Relaxed structures: Fm-3m Ag(110) on I-4 Zr3Te(110)

4 cells of Ag(110) on 1 of Zr3Te(110), with [1-10] along [001]; the film is strained by −1.6% and −2.2% in the plane and +2.1% along its normal. The learned potential PET-MAD placed the film on the substrate, for up to three pairs of terminations. DFT then relaxed up to 6 Å on each side of the interface, with the rest of the substrate held and the rest of the film rigid, and the same atoms of each slab alone.

The interface (Ag32Te8Zr24), relaxed in r2SCAN+rVV10:
64
Lattice="5.649 0 0 2.8245 8.0364 0 0 0 40.32" pbc="T T F"
Te 1.093 1.332 6.702
Te 7.21 6 7.251
Zr 3.91 0.934 7.65
Zr 4.361 6.733 7.993
Zr 5.786 3.671 8.271
Zr 2.803 4.289 9.616
Zr 1.526 1.289 9.745
Zr 6.93 7.059 10.076
Te 4.37 1.967 10.279
Te 4.101 6.625 10.835
Zr 5.863 4.206 11.354
Zr 5.724 0.776 12.606
Zr 2.609 2.53 12.689
Zr 2.609 5.507 13.023
Zr 5.724 7.26 13.105
Zr 5.865 3.852 14.344
Te 4.106 1.44 14.915
Te 4.367 6.077 15.434
Zr 1.289 0.984 15.585
Zr 7.184 6.747 15.891
Zr 2.75 3.769 16.098
Zr 5.586 4.268 17.61
Zr 4.365 1.297 17.859
Zr 4.105 7.066 18.162
Te 1.549 1.962 18.302
Te 6.929 6.617 18.826
Zr 3.042 4.209 19.355
Zr 2.906 0.789 20.66
Zr 5.487 2.526 20.711
Zr 5.395 5.458 20.964
Zr 2.898 7.297 21.152
Zr 2.671 3.934 22.16
Ag 1.33 1.39 23.094
Ag 4.144 1.48 23.189
Ag 6.921 6.302 23.379
Ag 4.114 6.164 23.554
Ag 5.596 3.8 23.784
Ag 2.706 4.007 24.939
Ag 2.7 0.011 25.073
Ag 8.353 8.017 25.064
Ag 1.25 2.105 26.279
Ag 4.132 2.095 26.301
Ag 6.901 5.932 26.355
Ag 4.117 5.95 26.42
Ag 2.688 0.009 27.857
Ag 5.508 0.018 27.853
Ag 2.687 3.994 27.866
Ag 5.518 3.994 27.856
Ag 1.276 2.002 29.323
Ag 4.1 2.002 29.323
Ag 4.1 6.021 29.323
Ag 6.925 6.021 29.323
Ag 2.69 4.011 30.782
Ag 5.515 4.011 30.782
Ag 5.515 8.029 30.782
Ag 8.339 8.029 30.782
Ag 1.275 2.002 32.295
Ag 4.1 2.002 32.295
Ag 4.1 6.021 32.295
Ag 6.924 6.021 32.295
Ag 2.685 4.011 33.668
Ag 5.51 4.011 33.668
Ag 5.51 8.029 33.668
Ag 8.334 8.029 33.668

The strained slab of Fm-3m Ag(110) alone (Ag32), relaxed in r2SCAN+rVV10:
32
Lattice="5.649 0 0 2.8245 8.0364 0 0 0 24" pbc="T T F"
Ag 1.275 2.006 6.914
Ag 4.1 2.006 6.915
Ag 4.099 6.027 6.916
Ag 6.924 6.026 6.916
Ag 2.689 4.015 8.291
Ag 5.513 4.015 8.288
Ag 5.513 8.034 8.291
Ag 8.338 8.034 8.293
Ag 1.278 2.006 9.808
Ag 4.103 2.006 9.809
Ag 4.103 6.023 9.808
Ag 6.927 6.023 9.807
Ag 2.688 4.014 11.264
Ag 5.513 4.014 11.264
Ag 5.513 8.032 11.264
Ag 8.337 8.032 11.264
Ag 1.275 2.004 12.741
Ag 4.099 2.004 12.741
Ag 4.099 6.022 12.741
Ag 6.924 6.022 12.741
Ag 2.689 4.013 14.2
Ag 5.514 4.013 14.2
Ag 5.514 8.031 14.2
Ag 8.338 8.031 14.2
Ag 1.274 2.004 15.713
Ag 4.099 2.004 15.713
Ag 4.099 6.022 15.713
Ag 6.923 6.022 15.713
Ag 2.684 4.013 17.086
Ag 5.509 4.013 17.086
Ag 5.509 8.031 17.086
Ag 8.333 8.031 17.086

The interface (Ag32Te8Zr24), relaxed in r2SCAN+rVV10:
64
Lattice="5.649 0 0 2.8245 8.0364 0 0 0 40.32" pbc="T T F"
Te 4.37 2.056 6.98
Zr 2.596 4.407 7.006
Zr 1.516 1.403 7.193
Zr 7.032 7.237 7.655
Te 4.213 6.648 7.882
Zr 5.861 4.184 8.573
Zr 5.713 0.875 9.766
Zr 2.692 2.586 9.761
Zr 2.622 5.569 10.189
Zr 5.705 7.304 10.323
Zr 5.865 3.852 11.514
Te 4.106 1.44 12.085
Te 4.367 6.077 12.604
Zr 1.289 0.984 12.754
Zr 7.184 6.747 13.06
Zr 2.75 3.769 13.268
Zr 5.574 4.268 14.82
Zr 4.36 1.29 15.028
Zr 4.114 7.053 15.334
Te 1.543 1.96 15.485
Te 6.931 6.596 16.003
Zr 3.052 4.198 16.554
Zr 2.907 0.771 17.761
Zr 5.426 2.509 17.88
Zr 5.453 5.489 18.286
Zr 2.905 7.207 18.333
Zr 3.008 3.876 19.493
Te 1.318 1.362 20.078
Zr 4.117 0.901 20.651
Te 7.131 6.064 20.747
Zr 5.593 3.616 21.146
Zr 4.289 6.737 21.243
Ag 2.969 3.995 22.452
Ag 2.716 1.163 23.19
Ag 5.548 1.183 23.156
Ag 5.49 5.187 23.448
Ag 1.364 3.172 24.647
Ag 4.128 7.222 24.576
Ag 7.006 7.186 24.594
Ag 4.196 3.094 24.738
Ag 2.787 5.188 26.056
Ag 2.773 1.121 26.158
Ag 5.613 1.122 26.154
Ag 5.615 5.182 26.203
Ag 1.388 3.149 27.598
Ag 4.198 3.15 27.612
Ag 4.193 7.154 27.602
Ag 7.031 7.157 27.599
Ag 2.792 1.129 29.097
Ag 5.616 1.129 29.097
Ag 2.792 5.147 29.097
Ag 5.616 5.147 29.097
Ag 1.382 3.138 30.555
Ag 4.206 3.138 30.555
Ag 4.206 7.156 30.555
Ag 7.031 7.156 30.555
Ag 2.791 1.129 32.069
Ag 5.615 1.129 32.069
Ag 2.791 5.147 32.069
Ag 5.615 5.147 32.069
Ag 1.377 3.138 33.442
Ag 4.201 3.138 33.442
Ag 4.201 7.156 33.442
Ag 7.026 7.156 33.442
